Relaxed structures from a DFT study of InCl3 adsorbed on hydroxylated bixbyite In2O3(111), with 3.4 bridging OH per nm²

They can include metastable forms and reference structures, such as a clean host or a free molecule. Learned potentials proposed many of the starting structures, and made any amorphous part.

A slab (Cl3H12In49O78), relaxed in r2SCAN+rVV10 with the first 49 atoms held:
142
Lattice="14.3236 0 0 -7.1618 12.4046 0 0 0 32" pbc="T T F"
H 4.276 0.312 5.001
H 11.913 3.546 5
H 5.291 8.563 5
H 0.086 6.326 5.257
H -1.729 9.163 5.256
H 1.632 9.319 5.257
O 4.125 0.157 5.938
O 12.12 3.493 5.937
O 5.232 8.755 5.94
O -0.043 6.332 6.211
O 1.694 9.202 6.211
O -1.659 9.272 6.21
O 3.449 5.996 6.622
O -3.696 6.417 6.621
O 0.241 12.394 6.621
O 8.838 3.029 6.812
O 5.363 3.233 6.812
O 7.277 6.14 6.812
O 10.528 0.131 6.859
O 2.008 3.218 6.858
O 8.942 9.053 6.859
In -1.904 5.331 7.169
In 3.492 8.091 7.17
In -1.595 11.385 7.169
In 3.666 1.933 7.328
In 7.031 1.986 7.265
In 10.812 2.209 7.328
In 9.084 5.096 7.264
In 5.364 5.319 7.264
In 7 8.26 7.328
In -0.003 8.269 7.389
In 1.7 5.216 7.525
In -3.497 8.32 7.525
In 1.79 11.269 7.525
In 0.347 2.245 7.673
In -5.394 10.978 7.673
In 5.04 11.583 7.672
O 1.87 0.644 7.817
O 12.826 1.298 7.816
O 6.782 10.46 7.818
O -0.257 4.351 8.133
O 3.517 10.007 8.134
O -3.268 10.448 8.133
O 5.279 0.783 8.196
O 11.002 4.181 8.196
O 5.197 7.437 8.195
O -1.653 7.294 8.305
O 1.667 7.327 8.305
O -0.021 10.185 8.306
O 7.32 2.24 9.333
O 5.452 4.952 9.326
O 8.727 5.21 9.334
O 10.54 1.851 9.529
O 3.473 2.346 9.516
O 7.447 8.216 9.524
O 1.95 4.891 9.681
O -3.9 8.268 9.688
O 1.959 11.646 9.7
O 0.288 2.024 9.845
O -5.56 11.134 9.845
O 5.257 11.64 9.841
In 12.529 1.336 10.13
In 2.06 0.871 10.163
In 5.425 1.281 10.208
In 10.485 4.054 10.215
In 5.563 7.068 10.208
In 6.885 10.183 10.169
In 0.016 4.156 10.281
In -3.574 10.328 10.31
In 3.569 10.333 10.318
In 7.155 4.133 10.369
In -2.048 7.38 10.447
In 8.762 1.199 10.489
In 3.819 4.215 10.463
In 1.788 6.93 10.462
In 8.899 6.99 10.465
In 0.261 10.481 10.467
O -0.29 6.25 10.791
O 1.884 9.027 10.783
O -1.602 9.503 10.806
O -1.919 3.392 10.89
O 5.188 9.036 10.946
O -3.253 12.383 10.935
O 6.898 0.047 11.146
O 3.764 6.42 11.134
O 10.859 5.931 11.16
O 5.573 3.054 11.354
O 8.87 3.334 11.399
O 7.002 6.032 11.379
O 12.602 0.916 12.282
O 1.639 0.974 12.286
O 7.156 10.493 12.314
O 9.167 0.898 12.508
O 0.28 3.99 12.456
O 3.306 4.072 12.467
O 9.006 7.509 12.458
O -3.89 10.2 12.456
O 3.597 10.657 12.5
O 1.491 6.98 12.809
O -1.819 7.568 12.844
O 0.362 10.196 12.835
In -1.582 2.998 12.971
In -0.332 6.01 12.993
In 2.102 9.08 12.969
In -1.8 9.655 12.997
In 5.353 9.403 13.114
In -3.679 12.334 13.102
In 14.316 0.003 13.211
In 3.499 6.05 13.336
In -3.667 6.438 13.332
In 0.162 12.38 13.346
In 5.192 3.16 13.434
In 10.836 0.162 13.491
In 1.888 2.922 13.483
In 8.854 2.94 13.489
In 7.297 6.288 13.459
In 8.737 9.327 13.462
O 6.96 2.066 13.791
O 3.783 8.134 13.774
O -1.801 11.587 13.772
O -2.052 4.949 13.88
O 9.035 5.069 13.876
O 5.48 5.228 13.862
O 3.655 1.823 14.028
O 10.966 2.445 14.009
O 6.911 8.301 14.031
O 0.035 1.946 14.305
O -5.502 11.422 14.385
O 5.443 11.515 14.412
O -4.004 8.295 14.589
O 2.131 4.789 14.668
O 1.95 11.953 14.735
H -0.263 2.076 15.231
H -5.428 11.537 15.339
H 5.499 11.462 15.373
H -4.018 8.073 15.528
In 11.146 3.92 15.604
H 2.157 4.811 15.63
H 1.883 12.357 15.609
Cl 9 2.852 16.251
Cl -3.339 6.04 16.692
Cl -1.428 2.767 16.836

A slab (Cl3H12In49O78), relaxed in r2SCAN+rVV10 with the first 49 atoms held:
142
Lattice="14.3236 0 0 -7.1618 12.4046 0 0 0 32" pbc="T T F"
H 4.276 0.312 5.001
H 11.913 3.546 5
H 5.291 8.563 5
H 0.086 6.326 5.257
H -1.729 9.163 5.256
H 1.632 9.319 5.257
O 4.125 0.157 5.938
O 12.12 3.493 5.937
O 5.232 8.755 5.94
O -0.043 6.332 6.211
O 1.694 9.202 6.211
O -1.659 9.272 6.21
O 3.449 5.996 6.622
O -3.696 6.417 6.621
O 0.241 12.394 6.621
O 8.838 3.029 6.812
O 5.363 3.233 6.812
O 7.277 6.14 6.812
O 10.528 0.131 6.859
O 2.008 3.218 6.858
O 8.942 9.053 6.859
In -1.904 5.331 7.169
In 3.492 8.091 7.17
In -1.595 11.385 7.169
In 3.666 1.933 7.328
In 7.031 1.986 7.265
In 10.812 2.209 7.328
In 9.084 5.096 7.264
In 5.364 5.319 7.264
In 7 8.26 7.328
In -0.003 8.269 7.389
In 1.7 5.216 7.525
In -3.497 8.32 7.525
In 1.79 11.269 7.525
In 0.347 2.245 7.673
In -5.394 10.978 7.673
In 5.04 11.583 7.672
O 1.87 0.644 7.817
O 12.826 1.298 7.816
O 6.782 10.46 7.818
O -0.257 4.351 8.133
O 3.517 10.007 8.134
O -3.268 10.448 8.133
O 5.279 0.783 8.196
O 11.002 4.181 8.196
O 5.197 7.437 8.195
O -1.653 7.294 8.305
O 1.667 7.327 8.305
O -0.021 10.185 8.306
O 7.304 2.246 9.327
O 5.441 4.946 9.328
O 8.709 5.212 9.321
O 10.558 1.842 9.512
O 3.48 2.339 9.527
O 7.448 8.218 9.521
O 1.943 4.881 9.688
O -3.902 8.282 9.694
O 1.946 11.647 9.688
O 0.289 2.02 9.842
O 5.259 11.646 9.848
O -5.543 11.132 9.855
In 2.052 0.871 10.152
In 5.412 1.294 10.204
In 12.537 1.344 10.168
In 10.501 4.048 10.203
In 5.558 7.071 10.207
In 6.889 10.183 10.17
In 0.001 4.135 10.313
In -3.559 10.323 10.323
In 3.567 10.336 10.316
In 8.768 1.211 10.436
In 7.157 4.143 10.366
In 3.812 4.22 10.468
In 1.78 6.93 10.46
In 8.9 6.987 10.461
In -2.061 7.375 10.459
In 0.257 10.49 10.452
O -0.287 6.239 10.767
O 1.878 9.033 10.788
O -1.598 9.528 10.799
O -1.935 3.381 10.947
O 5.188 9.038 10.942
O -3.26 12.381 10.956
O 10.82 5.921 11.122
O 3.757 6.422 11.137
O 6.861 0.055 11.152
O 5.593 3.048 11.37
O 8.882 3.325 11.362
O 6.992 6.038 11.376
O 12.652 0.94 12.312
O 1.631 0.994 12.29
O 7.191 10.484 12.303
O 9.192 0.859 12.42
O 0.268 3.938 12.488
O 3.326 4.063 12.474
O 9.024 7.507 12.454
O -3.794 10.208 12.543
O 3.599 10.66 12.488
O -1.882 7.568 12.741
O 1.474 6.995 12.809
O 0.338 10.245 12.794
In -0.349 6.017 12.959
In 2.088 9.103 12.973
In -1.732 9.614 13.009
In -1.691 3.05 13.114
In 5.353 9.408 13.105
In -3.748 12.348 13.071
In 7.153 12.399 13.215
In 7.421 0.035 13.278
In 3.493 6.057 13.335
In 10.644 6.335 13.328
In 8.982 2.962 13.439
In 5.238 3.167 13.443
In 10.859 0.172 13.469
In 1.89 2.932 13.476
In 7.283 6.297 13.453
In 8.754 9.297 13.485
O 7.066 2.107 13.847
O -2.009 5.041 13.775
O 3.769 8.145 13.771
O 8.951 5.045 13.859
O 5.469 5.232 13.88
O -1.785 11.679 13.924
O 3.692 1.805 14.03
O 10.896 2.263 14.044
O 6.898 8.302 14.022
O 0.043 1.933 14.404
O -5.501 11.407 14.354
O 5.466 11.451 14.398
O 1.939 11.869 14.649
O 2.177 4.778 14.691
O -4.217 8.04 14.689
H -5.302 11.502 15.3
H -0.076 1.926 15.36
H 5.532 11.326 15.351
H 2.282 4.791 15.646
H -3.837 8.212 15.555
H 1.795 12.069 15.581
Cl -1.156 9.091 15.669
In -1.771 11.443 15.981
Cl -3.882 11.465 17.044
Cl 7.031 0.259 17.106

A slab (Cl3H12In49O78), relaxed in r2SCAN+rVV10 with the first 49 atoms held:
142
Lattice="14.3236 0 0 -7.1618 12.4046 0 0 0 32" pbc="T T F"
H 4.276 0.312 5.001
H 11.913 3.546 5
H 5.291 8.563 5
H 0.086 6.326 5.257
H -1.729 9.163 5.256
H 1.632 9.319 5.257
O 4.125 0.157 5.938
O 12.12 3.493 5.937
O 5.232 8.755 5.94
O -0.043 6.332 6.211
O 1.694 9.202 6.211
O -1.659 9.272 6.21
O 3.449 5.996 6.622
O -3.696 6.417 6.621
O 0.241 12.394 6.621
O 8.838 3.029 6.812
O 5.363 3.233 6.812
O 7.277 6.14 6.812
O 10.528 0.131 6.859
O 2.008 3.218 6.858
O 8.942 9.053 6.859
In -1.904 5.331 7.169
In 3.492 8.091 7.17
In -1.595 11.385 7.169
In 3.666 1.933 7.328
In 7.031 1.986 7.265
In 10.812 2.209 7.328
In 9.084 5.096 7.264
In 5.364 5.319 7.264
In 7 8.26 7.328
In -0.003 8.269 7.389
In 1.7 5.216 7.525
In -3.497 8.32 7.525
In 1.79 11.269 7.525
In 0.347 2.245 7.673
In -5.394 10.978 7.673
In 5.04 11.583 7.672
O 1.87 0.644 7.817
O 12.826 1.298 7.816
O 6.782 10.46 7.818
O -0.257 4.351 8.133
O 3.517 10.007 8.134
O -3.268 10.448 8.133
O 5.279 0.783 8.196
O 11.002 4.181 8.196
O 5.197 7.437 8.195
O -1.653 7.294 8.305
O 1.667 7.327 8.305
O -0.021 10.185 8.306
O 7.32 2.233 9.332
O 5.45 4.945 9.324
O 8.713 5.189 9.331
O 10.549 1.829 9.541
O 3.477 2.347 9.522
O 7.444 8.216 9.529
O 1.951 4.884 9.68
O -3.908 8.273 9.687
O 1.948 11.649 9.711
O 0.307 2.032 9.833
O 5.251 11.651 9.849
O -5.551 11.135 9.853
In 12.563 1.364 10.117
In 2.061 0.869 10.158
In 5.395 1.308 10.195
In 10.497 4.036 10.206
In 5.567 7.068 10.207
In 6.888 10.186 10.178
In 0.012 4.15 10.308
In -3.565 10.32 10.327
In 3.567 10.324 10.309
In 7.16 4.123 10.368
In 8.761 1.191 10.507
In 3.818 4.228 10.463
In 1.786 6.928 10.453
In 8.899 6.978 10.465
In -2.068 7.375 10.457
In 0.252 10.487 10.463
O -0.283 6.248 10.76
O 1.892 9.028 10.778
O -1.601 9.532 10.798
O -1.923 3.393 10.93
O 5.182 9.041 10.947
O -3.259 12.383 10.96
O 6.86 0.086 11.132
O 10.809 5.908 11.123
O 3.763 6.433 11.131
O 5.585 3.056 11.368
O 8.892 3.258 11.381
O 6.996 6.018 11.373
O 12.743 0.974 12.244
O 1.642 1.003 12.288
O 7.164 10.493 12.312
O 0.286 3.962 12.48
O 3.321 4.092 12.465
O 9.003 7.489 12.461
O -3.831 10.18 12.504
O 3.597 10.682 12.513
O 9.13 0.76 12.588
O -1.897 7.561 12.703
O 0.348 10.271 12.747
O 1.477 6.993 12.793
In -0.351 6.044 12.959
In 2.053 9.088 12.957
In -1.753 9.604 13.028
In -1.646 3.092 13.094
In 5.355 9.402 13.109
In -3.751 12.329 13.098
In 0.037 -0.001 13.227
In 7.228 0.076 13.258
In 11.016 0.243 13.256
In 3.489 6.076 13.335
In 10.646 6.343 13.334
In 5.212 3.21 13.446
In 1.903 2.945 13.475
In 8.969 2.971 13.469
In 7.285 6.302 13.453
In 8.767 9.291 13.496
O 7.035 2.181 13.837
O -1.999 5.054 13.78
O 3.748 8.172 13.763
O 8.957 5.043 13.862
O 5.458 5.273 13.878
O -1.868 11.63 13.891
O 3.687 1.828 14.006
O 10.926 2.257 13.97
O 6.898 8.309 14.024
O -5.504 11.408 14.346
O 0.036 1.954 14.39
O 5.45 11.538 14.385
O 2.185 4.793 14.687
O -4.193 8.041 14.672
H -0.079 1.954 15.347
H -5.216 11.428 15.279
H 5.481 11.489 15.347
O 0.595 11.903 15.255
H -3.775 8.309 15.498
Cl -0.88 8.973 15.492
H 2.284 4.807 15.643
H 7.968 0.259 15.813
In -1.408 11.394 15.984
Cl -3.681 10.778 16.681
Cl 6.167 0.528 17.735

A slab (Cl3H12In49O78), relaxed in r2SCAN+rVV10 with the first 49 atoms held:
142
Lattice="14.3236 0 0 -7.1618 12.4046 0 0 0 32" pbc="T T F"
H 4.276 0.312 5.001
H 11.913 3.546 5
H 5.291 8.563 5
H 0.086 6.326 5.257
H -1.729 9.163 5.256
H 1.632 9.319 5.257
O 4.125 0.157 5.938
O 12.12 3.493 5.937
O 5.232 8.755 5.94
O -0.043 6.332 6.211
O 1.694 9.202 6.211
O -1.659 9.272 6.21
O 3.449 5.996 6.622
O -3.696 6.417 6.621
O 0.241 12.394 6.621
O 8.838 3.029 6.812
O 5.363 3.233 6.812
O 7.277 6.14 6.812
O 10.528 0.131 6.859
O 2.008 3.218 6.858
O 8.942 9.053 6.859
In -1.904 5.331 7.169
In 3.492 8.091 7.17
In -1.595 11.385 7.169
In 3.666 1.933 7.328
In 7.031 1.986 7.265
In 10.812 2.209 7.328
In 9.084 5.096 7.264
In 5.364 5.319 7.264
In 7 8.26 7.328
In -0.003 8.269 7.389
In 1.7 5.216 7.525
In -3.497 8.32 7.525
In 1.79 11.269 7.525
In 0.347 2.245 7.673
In -5.394 10.978 7.673
In 5.04 11.583 7.672
O 1.87 0.644 7.817
O 12.826 1.298 7.816
O 6.782 10.46 7.818
O -0.257 4.351 8.133
O 3.517 10.007 8.134
O -3.268 10.448 8.133
O 5.279 0.783 8.196
O 11.002 4.181 8.196
O 5.197 7.437 8.195
O -1.653 7.294 8.305
O 1.667 7.327 8.305
O -0.021 10.185 8.306
O 7.324 2.257 9.314
O 5.458 4.946 9.319
O 8.733 5.227 9.326
O 10.557 1.845 9.522
O 3.474 2.339 9.517
O 7.448 8.213 9.526
O 1.944 4.893 9.691
O -3.911 8.282 9.696
O 1.958 11.646 9.685
O 0.292 2.021 9.852
O -5.562 11.137 9.853
O 5.25 11.629 9.861
In 6.891 10.183 10.137
In 2.054 0.872 10.175
In 5.417 1.292 10.202
In 12.533 1.339 10.177
In 10.509 4.059 10.211
In 5.571 7.057 10.193
In 0.005 4.145 10.321
In 7.175 4.127 10.344
In -3.572 10.335 10.316
In 3.531 10.317 10.322
In 3.823 4.208 10.438
In 8.762 1.203 10.457
In 1.792 6.944 10.458
In 8.91 6.999 10.475
In -2.05 7.399 10.465
In 0.264 10.499 10.467
O -0.293 6.252 10.796
O 1.893 9.015 10.825
O -1.617 9.525 10.765
O 5.191 9.039 10.915
O -3.265 12.387 10.941
O -1.93 3.39 10.952
O 6.885 0.093 11.112
O 3.786 6.41 11.127
O 10.819 5.957 11.159
O 7.015 6.029 11.347
O 5.603 3.061 11.36
O 8.894 3.341 11.371
O 1.651 0.934 12.329
O 12.662 0.91 12.304
O 7.221 10.398 12.335
O 9.166 0.857 12.448
O 3.326 4.012 12.434
O 0.283 3.941 12.494
O 8.95 7.503 12.514
O -3.864 10.202 12.502
O 3.542 10.583 12.537
O 0.34 10.287 12.677
O 1.555 6.966 12.755
O -1.848 7.632 12.823
In -0.308 6.046 12.989
In 5.36 9.498 12.991
In -1.725 9.702 12.966
In -1.672 3.048 13.113
In 2.014 9.085 13.125
In -3.649 12.344 13.108
In 7.16 12.382 13.232
In 7.339 0.021 13.327
In 3.457 5.971 13.265
In -3.639 6.345 13.347
In 8.998 2.921 13.444
In 5.241 3.154 13.442
In 7.344 6.196 13.395
In 10.822 0.155 13.505
In 1.89 2.905 13.483
In 8.8 9.313 13.51
O 7.061 2.147 13.845
O -1.974 5.059 13.771
O -1.781 11.63 13.776
O 9.014 5.024 13.876
O 5.478 5.265 13.858
O 3.979 8.044 13.863
O 3.682 1.833 14.038
O 10.925 2.261 14.027
O 6.768 8.172 14.188
O 5.461 11.432 14.332
O 0.036 1.921 14.406
O -5.542 11.345 14.441
O 2.175 4.78 14.658
O -4.173 8.079 14.714
O 1.888 12.079 14.708
H 5.494 11.15 15.268
H -0.11 1.933 15.359
H -5.523 11.437 15.401
H 1.825 11.36 15.351
Cl 1.256 8.916 15.452
H 2.385 4.832 15.597
In 5.189 7.769 15.568
H -4.022 8.103 15.663
Cl 5.407 9.745 16.91
Cl 4.63 6 16.976
